Relaxed crystal structures

KFe(SO4)2 (C2/m), relaxed in r2SCAN:
{"group": "C2/m", "cell": {"a": 8.155, "b": 5.191, "c": 7.86, "beta": 95.33}, "sites": [["K", "2a", 0, 0, 0], ["Fe", "2c", 0, 0, 0.5], ["S", "4i", 0.3717, 0, 0.703], ["O", "4i", 0.2384, 0, 0.5616], ["O", "4i", 0.3131, 0, 0.8711], ["O", "8j", 0.0238, 0.2677, 0.3173]]}

K2FeO4 (P-3m1), relaxed in r2SCAN:
{"group": "P-3m1", "cell": {"a": 5.964, "c": 7.769}, "sites": [["K", "1a", 0, 0, 0], ["K", "1b", 0, 0, 0.5], ["K", "2d", "1/3", "2/3", 0.8304], ["Fe", "2d", "1/3", "2/3", 0.2933], ["O", "2d", "1/3", "2/3", 0.5009], ["O", "6i", 0.1848, 0.8152, 0.217]]}

K3FeO4 (P21/m), relaxed in r2SCAN:
{"group": "P2_1/m", "cell": {"a": 6.016, "b": 7.779, "c": 6.202, "beta": 77.62}, "sites": [["K", "2e", 0.6329, 0.25, 0.3165], ["K", "4f", 0.2015, 0.5071, 0.2074], ["Fe", "2e", 0.2539, 0.25, 0.7875], ["O", "2e", 0.4618, 0.25, 0.9424], ["O", "2e", 0.0176, 0.25, -0.0046], ["O", "4f", 0.2527, 0.4179, 0.612]]}

K2FeO3 (C2/c), relaxed in r2SCAN:
{"group": "C2/c", "cell": {"a": 9.788, "b": 7.066, "c": 5.243, "beta": 90.88}, "sites": [["K", "8f", 0.1587, 0.1473, 0.2313], ["Fe", "4e", 0, 0.5791, 0.25], ["O", "4e", 0, 0.8317, 0.25], ["O", "8f", 0.1234, 0.4648, 0.499]]}

K2Fe2O5 (C2/m), relaxed in r2SCAN:
{"group": "C2/m", "cell": {"a": 10.434, "b": 3.404, "c": 6.989, "beta": 93.9}, "sites": [["K", "4i", 0.3964, 0, 0.1556], ["Fe", "4i", 0.1529, 0, 0.3871], ["O", "2c", 0, 0, 0.5], ["O", "4i", 0.1018, 0, 0.1542], ["O", "4i", 0.2608, 0, 0.6269]]}

KFeO2 (R-3m), relaxed in r2SCAN:
{"group": "R-3m", "cell": {"a": 3.094, "c": 17.996}, "sites": [["K", "3a", 0, 0, 0], ["Fe", "3b", 0, 0, 0.5], ["O", "6c", 0, 0, 0.2246]]}
